Relaxed crystal structures

NiSi2O5 (C2/c), relaxed in r2SCAN+U:
{"group": "C2/c", "cell": {"a": 14.766, "b": 5.459, "c": 4.9, "beta": 102.09}, "sites": [["Ni", "4e", 0, 0.1268, 0.25], ["Si", "8f", 0.1441, 0.3378, 0.9035], ["O", "4c", 0.25, 0.25, 0], ["O", "8f", 0.0751, 0.1345, 0.9714], ["O", "8f", 0.1252, 0.41, 0.5702]]}

NiSi2O5 (P1), relaxed in r2SCAN+U:
{"group": "P1", "cell": {"a": 5.037, "b": 5.143, "c": 15.305, "alpha": 92.2, "beta": 83.76, "gamma": 120.05}, "sites": [["Ni", "1a", 0.373, 0.02, 0], ["Ni", "1a", 0.0075, 0.3418, 0.0038], ["Ni", "1a", 0.6445, 0.6564, 0.0014], ["Si", "1a", 0.9648, -0.0099, 0.1269], ["Si", "1a", 0.0526, 0.6786, 0.8759], ["Si", "1a", 0.8052, -0.0187, 0.3331], ["Si", "1a", 0.4514, 0.3162, 0.3998], ["Si", "1a", 0.388, 0.327, 0.603], ["Si", "1a", 0.0341, 0.6619, 0.6698], ["O", "1a", 0.6827, -0.0041, 0.0817], ["O", "1a", 0.9819, 0.7053, 0.0811], ["O", "1a", 0.2771, 0.2905, 0.0814], ["O", "1a", 0.3339, 0.6755, 0.9222], ["O", "1a", 0.0354, 0.9652, 0.9202], ["O", "1a", 0.7395, 0.3808, 0.9223], ["O", "1a", 0.9333, -0.0115, 0.2316], ["O", "1a", 0.0961, 0.6742, 0.7712], ["O", "1a", 0.5449, 0.6441, 0.3632], ["O", "1a", 0.0883, 0.0943, 0.3923], ["O", "1a", 0.6563, 0.1958, 0.3435], ["O", "1a", 0.5144, 0.3313, 0.5014], ["O", "1a", 0.1272, -0.0091, 0.6345], ["O", "1a", 0.6721, 0.4403, 0.6617], ["O", "1a", 0.2399, 0.543, 0.613]]}

NiSi2O5 (P1), relaxed in r2SCAN+U:
{"group": "P1", "cell": {"a": 5.044, "b": 5.108, "c": 44.827, "alpha": 87.97, "beta": 92.13, "gamma": 119.59}, "sites": [["Ni", "1a", 0.6667, 0, 0], ["Ni", "1a", -0.004, 0.6706, 0], ["Ni", "1a", 0.3313, 0.3353, 0], ["Ni", "1a", 0.3616, -0.0088, 0.0547], ["Ni", "1a", 0.0119, 0.3403, 0.055], ["Ni", "1a", 0.6625, 0.6417, 0.055], ["Ni", "1a", 0.3012, 0.6794, 0.9452], ["Ni", "1a", 0.6507, 0.3302, 0.945], ["Ni", "1a", 0.0002, 0.029, 0.945], ["Si", "1a", 0.023, -0.0173, 0.0973], ["Si", "1a", 0.6404, 0.6874, 0.9027], ["Si", "1a", 0.9603, -0.0215, 0.1673], ["Si", "1a", 0.6621, 0.3207, 0.2591], ["Si", "1a", 0.363, 0.6593, 0.3508], ["Si", "1a", 0.0636, -0.0021, 0.4426], ["Si", "1a", 0.7638, 0.337, 0.5344], ["Si", "1a", 0.4632, 0.6748, 0.6262], ["Si", "1a", 0.1612, 0.0134, 0.718], ["Si", "1a", 0.8631, 0.3543, 0.8099], ["Si", "1a", 0.635, 0.3122, 0.1901], ["Si", "1a", 0.3369, 0.6546, 0.2818], ["Si", "1a", 0.0377, -0.0069, 0.3736], ["Si", "1a", 0.7381, 0.3317, 0.4654], ["Si", "1a", 0.4384, 0.6708, 0.5572], ["Si", "1a", 0.1374, 0.0086, 0.649], ["Si", "1a", 0.8353, 0.3472, 0.7408], ["Si", "1a", 0.5371, 0.6885, 0.8326], ["O", "1a", 0.006, -0.0026, 0.0271], ["O", "1a", 0.3375, 0.6626, 0.0275], ["O", "1a", 0.6723, 0.3302, 0.0275], ["O", "1a", 0.7221, -0.0144, 0.0818], ["O", "1a", 0.0205, 0.6925, 0.0818], ["O", "1a", 0.3139, 0.2792, 0.0819], ["O", "1a", 0.0369, -0.0248, 0.1329], ["O", "1a", 0.6566, 0.6731, 0.9729], ["O", "1a", 0.3252, 0.0079, 0.9725], ["O", "1a", 0.9905, 0.3404, 0.9725], ["O", "1a", 0.9407, 0.6848, 0.9183], ["O", "1a", 0.6424, 0.9779, 0.9181], ["O", "1a", 0.3489, 0.3912, 0.9181], ["O", "1a", 0.6387, 0.6939, 0.8671], ["O", "1a", 0.7143, 0.645, 0.1786], ["O", "1a", 0.4163, -0.0118, 0.2706], ["O", "1a", 0.1172, 0.3265, 0.3623], ["O", "1a", 0.8174, 0.6649, 0.4541], ["O", "1a", 0.5177, 0.004, 0.5459], ["O", "1a", 0.2166, 0.3414, 0.6375], ["O", "1a", 0.9146, 0.6798, 0.7293], ["O", "1a", 0.6162, 0.0213, 0.8212], ["O", "1a", 0.2709, 0.0933, 0.187], ["O", "1a", 0.9731, 0.4359, 0.2787], ["O", "1a", 0.6739, 0.7743, 0.3705], ["O", "1a", 0.3743, 0.1125, 0.4623], ["O", "1a", 0.0746, 0.4516, 0.5541], ["O", "1a", 0.7736, 0.7889, 0.6459], ["O", "1a", 0.4713, 0.1278, 0.7378], ["O", "1a", 0.1743, 0.4678, 0.8294], ["O", "1a", 0.8177, 0.1971, 0.1705], ["O", "1a", 0.5198, 0.5404, 0.2621], ["O", "1a", 0.2206, 0.8788, 0.3539], ["O", "1a", 0.9212, 0.2173, 0.4457], ["O", "1a", 0.6215, 0.5564, 0.5375], ["O", "1a", 0.3208, 0.894, 0.6294], ["O", "1a", 0.0179, 0.2319, 0.7212], ["O", "1a", 0.7219, 0.5745, 0.8131], ["O", "1a", 0.7383, 0.3161, 0.2246], ["O", "1a", 0.4396, 0.6554, 0.3163], ["O", "1a", 0.1404, -0.0053, 0.4081], ["O", "1a", 0.8408, 0.3338, 0.4999], ["O", "1a", 0.541, 0.673, 0.5917], ["O", "1a", 0.2403, 0.0124, 0.6836], ["O", "1a", 0.9391, 0.3516, 0.7753]]}

NiSi2O5 (P1), relaxed in r2SCAN+U:
{"group": "P1", "cell": {"a": 4.939, "b": 4.983, "c": 38.023, "alpha": 88.58, "beta": 89.99, "gamma": 119.7}, "sites": [["Ni", "1a", 0.6667, 0, 0.0323], ["Ni", "1a", -0.009, 0.6765, 0.0323], ["Ni", "1a", 0.3153, 0.325, 0.0323], ["Ni", "1a", 0.3254, 0.0176, 0.9668], ["Ni", "1a", 0.0011, 0.3411, 0.9668], ["Ni", "1a", 0.6768, 0.6926, 0.9668], ["Ni", "1a", 0.6486, 0.3166, 0.0964], ["Ni", "1a", 0.3432, 0.7008, 0.9027], ["Si", "1a", 0.3162, 0.6518, 0.094], ["Si", "1a", 0.6754, 0.3655, 0.9051], ["Si", "1a", -0.0206, -0.0243, 0.1323], ["Si", "1a", 0.0127, 0.0415, 0.8669], ["Si", "1a", 0.8844, -0.0303, 0.2147], ["Si", "1a", 0.5633, 0.3192, 0.323], ["Si", "1a", 0.2367, 0.6666, 0.4316], ["Si", "1a", 0.9106, 0.0144, 0.5401], ["Si", "1a", 0.5845, 0.3618, 0.6487], ["Si", "1a", 0.2553, 0.7121, 0.7572], ["Si", "1a", 0.5509, 0.3038, 0.242], ["Si", "1a", 0.2308, 0.6541, 0.3504], ["Si", "1a", 0.9041, 0.0015, 0.459], ["Si", "1a", 0.578, 0.3493, 0.5675], ["Si", "1a", 0.2518, 0.6967, 0.6761], ["Si", "1a", 0.9229, 0.0463, 0.7845], ["O", "1a", -0.0039, 0.0088, -0.0004], ["O", "1a", 0.3297, 0.6759, -0.0011], ["O", "1a", 0.6624, 0.3416, 0.0002], ["O", "1a", 0.3458, 0.9653, 0.0651], ["O", "1a", 0.0133, 0.3801, 0.0652], ["O", "1a", 0.6001, 0.6318, 0.0652], ["O", "1a", 0.6464, 0.0523, 0.934], ["O", "1a", 0.9785, 0.6372, 0.9339], ["O", "1a", 0.3918, 0.3858, 0.9339], ["O", "1a", 0.2694, 0.3192, 0.1194], ["O", "1a", 0.638, 0.9267, 0.1194], ["O", "1a", 0.0312, 0.6893, 0.1192], ["O", "1a", 0.7223, 0.6982, 0.8798], ["O", "1a", 0.3535, 0.0905, 0.8799], ["O", "1a", 0.9605, 0.3283, 0.8797], ["O", "1a", -0.0198, -0.0359, 0.1745], ["O", "1a", 0.6523, 0.3124, 0.2824], ["O", "1a", 0.3265, 0.6601, 0.391], ["O", "1a", 0.0003, 0.0079, 0.4996], ["O", "1a", 0.6742, 0.3556, 0.6081], ["O", "1a", 0.3476, 0.7033, 0.7167], ["O", "1a", 0.0237, 0.0519, 0.8247], ["O", "1a", 0.6073, 0.6361, 0.228], ["O", "1a", 0.2862, -0.0132, 0.3367], ["O", "1a", 0.9596, 0.3341, 0.4453], ["O", "1a", 0.6334, 0.6819, 0.5539], ["O", "1a", 0.3073, 0.0292, 0.6624], ["O", "1a", 0.9793, 0.3799, 0.7711], ["O", "1a", 0.1839, 0.0595, 0.239], ["O", "1a", 0.8657, 0.4067, 0.3466], ["O", "1a", 0.5389, 0.7541, 0.4553], ["O", "1a", 0.2127, 0.102, 0.5638], ["O", "1a", 0.8867, 0.4491, 0.6724], ["O", "1a", 0.5563, 0.8024, 0.7812], ["O", "1a", 0.7612, 0.2132, 0.2179], ["O", "1a", 0.4457, 0.5669, 0.3267], ["O", "1a", 0.1188, 0.914, 0.4353], ["O", "1a", 0.7927, 0.2618, 0.5439], ["O", "1a", 0.4668, 0.6093, 0.6525], ["O", "1a", 0.133, 0.9568, 0.7602]]}

NiSi2O5 (P2/c), relaxed in r2SCAN+U:
{"group": "P2/c", "cell": {"a": 6.966, "b": 5.566, "c": 4.859, "beta": 86.73}, "sites": [["Ni", "2e", 0, 0.1359, 0.25], ["Si", "4g", 0.2698, 0.3484, 0.7583], ["O", "2f", 0.5, 0.3233, 0.75], ["O", "4g", 0.1613, 0.1281, 0.9014], ["O", "4g", 0.2085, 0.4053, 0.4402]]}

NiSi2O5 (C2/c), relaxed in r2SCAN+U:
{"group": "C2/c", "cell": {"a": 14.533, "b": 5.031, "c": 4.78, "beta": 104.67}, "sites": [["Ni", "4c", 0.25, 0.25, 0], ["Si", "8f", 0.3912, 0.8082, 0.1325], ["O", "4e", 0.5, 0.7109, 0.25], ["O", "8f", 0.3148, 0.6114, 0.2036], ["O", "8f", 0.3775, 0.097, 0.291]]}

NiSi2O5 (Pbcn), relaxed in r2SCAN+U:
{"group": "Pbcn", "cell": {"a": 9.098, "b": 16.03, "c": 4.828}, "sites": [["Ni", "4c", 0, 0.0511, 0.25], ["Ni", "4c", 0, 0.1517, 0.75], ["Si", "8d", 0.302, 0.0472, 0.926], ["Si", "8d", 0.2417, 0.1954, 0.2259], ["O", "8d", 0.1223, 0.0509, 0.9088], ["O", "8d", 0.1206, 0.1494, 0.4071], ["O", "8d", 0.3574, 0.1332, 0.0707], ["O", "8d", 0.3587, 0.9691, 0.1141], ["O", "8d", 0.1678, 0.2422, -0.0579]]}

NiSi2O5 (Pbcm), relaxed in r2SCAN+U:
{"group": "Pbcm", "cell": {"a": 5.565, "b": 4.86, "c": 13.916}, "sites": [["Ni", "4c", 0.1357, 0.25, 0], ["Si", "8e", 0.3484, 0.7809, 0.135], ["O", "4d", 0.3224, 0.7949, 0.25], ["O", "8e", 0.1284, 0.9147, 0.0805], ["O", "8e", 0.4052, 0.4579, 0.1046]]}

NiSi2O5 (P-1), relaxed in r2SCAN+U:
{"group": "P-1", "cell": {"a": 7.457, "b": 8.224, "c": 5.654, "alpha": 95.15, "beta": 96.23, "gamma": 105.76}, "sites": [["Ni", "2i", 0.2886, 0.6922, 0.4472], ["Ni", "2i", 0.0872, 0.9043, 0.1708], ["Si", "2i", 0.3802, 0.7682, 0.917], ["Si", "2i", 0.1678, 0.399, 0.745], ["Si", "2i", 0.3164, 0.0666, 0.7031], ["Si", "2i", 0.2644, 0.3058, 0.229], ["O", "2i", 0.0868, 0.1439, 0.1566], ["O", "2i", 0.0554, 0.6591, 0.2379], ["O", "2i", 0.295, 0.4254, 1.0155], ["O", "2i", 0.3124, 0.9436, 0.9224], ["O", "2i", 0.1664, 0.1747, 0.6933], ["O", "2i", 0.199, 0.6233, 0.7748], ["O", "2i", 0.2624, 0.4282, 0.4775], ["O", "2i", 0.2924, 0.9428, 0.4638], ["O", "2i", 0.4638, 0.2464, 0.2657], ["O", "2i", 0.5237, 0.2211, 0.8038]]}

NiSi2O5 (P1), relaxed in r2SCAN+U:
{"group": "P1", "cell": {"a": 5.05, "b": 5.11, "c": 30.012, "alpha": 89.11, "beta": 89.98, "gamma": 119.61}, "sites": [["Ni", "1a", 0.353, 0, 0.041], ["Ni", "1a", 0.0045, 0.3531, 0.0414], ["Ni", "1a", 0.6511, 0.6518, 0.0414], ["Ni", "1a", 0.9904, 0.6803, 0.9592], ["Ni", "1a", 0.3387, 0.3272, 0.9589], ["Ni", "1a", 0.6922, 0.0286, 0.9588], ["Si", "1a", 0, -0.0062, 0.1044], ["Si", "1a", 0.3438, 0.686, 0.8959], ["Si", "1a", 0.9155, -0.0099, 0.209], ["Si", "1a", 0.5852, 0.3318, 0.346], ["Si", "1a", 0.255, 0.6721, 0.4831], ["Si", "1a", 0.9248, 0.0124, 0.6202], ["Si", "1a", 0.5968, 0.3543, 0.7573], ["Si", "1a", 0.5826, 0.3241, 0.2429], ["Si", "1a", 0.2521, 0.6658, 0.38], ["Si", "1a", 0.922, 0.0061, 0.5171], ["Si", "1a", 0.5917, 0.3464, 0.6542], ["Si", "1a", 0.2635, 0.6884, 0.7912], ["O", "1a", 0.0054, 0.0077, -0.0006], ["O", "1a", 0.3377, 0.6725, 0.0008], ["O", "1a", 0.6717, 0.3401, 0.0001], ["O", "1a", 0.7052, -0.002, 0.0814], ["O", "1a", 0.001, 0.7029, 0.0813], ["O", "1a", 0.2964, 0.2892, 0.0814], ["O", "1a", 0.638, 0.682, 0.919], ["O", "1a", 0.3424, 0.9773, 0.9188], ["O", "1a", 0.0469, 0.3909, 0.9188], ["O", "1a", 0.002, -0.0134, 0.1575], ["O", "1a", 0.6732, 0.3286, 0.2945], ["O", "1a", 0.3428, 0.6689, 0.4316], ["O", "1a", 0.0126, 0.0091, 0.5687], ["O", "1a", 0.6826, 0.3495, 0.7057], ["O", "1a", 0.3532, 0.6919, 0.8427], ["O", "1a", 0.6663, 0.6568, 0.2258], ["O", "1a", 0.3357, -0.0012, 0.363], ["O", "1a", 0.0056, 0.3392, 0.5001], ["O", "1a", 0.6753, 0.6794, 0.6372], ["O", "1a", 0.3476, 0.0218, 0.7745], ["O", "1a", 0.2201, 0.105, 0.2382], ["O", "1a", 0.8896, 0.4468, 0.3753], ["O", "1a", 0.5595, 0.7871, 0.5123], ["O", "1a", 0.2292, 0.1274, 0.6494], ["O", "1a", 0.9019, 0.4694, 0.7863], ["O", "1a", 0.7724, 0.2088, 0.2139], ["O", "1a", 0.4417, 0.5508, 0.3508], ["O", "1a", 0.1116, 0.8912, 0.4879], ["O", "1a", 0.7813, 0.2314, 0.6249], ["O", "1a", 0.4537, 0.5737, 0.762]]}

NiSi2O5 (Pbcn), relaxed in r2SCAN+U:
{"group": "Pbcn", "cell": {"a": 7.158, "b": 10.862, "c": 4.826}, "sites": [["Ni", "4c", 0, 0.0674, 0.25], ["Si", "8d", 0.2859, 0.1667, 0.7776], ["O", "4c", 0.5, 0.1219, 0.75], ["O", "8d", 0.1571, 0.0671, 0.9207], ["O", "8d", 0.2057, 0.2056, 0.4669]]}

NiSi2O5 (Pbam), relaxed in r2SCAN+U:
{"group": "Pbam", "cell": {"a": 7.727, "b": 7.989, "c": 2.857}, "sites": [["Ni", "2a", 0, 0, 0], ["Si", "4h", 0.1462, 0.3564, 0.5], ["O", "4h", 0.3378, 0.4273, 0.5], ["O", "2d", 0, 0.5, 0.5], ["O", "4g", 0.1163, 0.2504, 0]]}
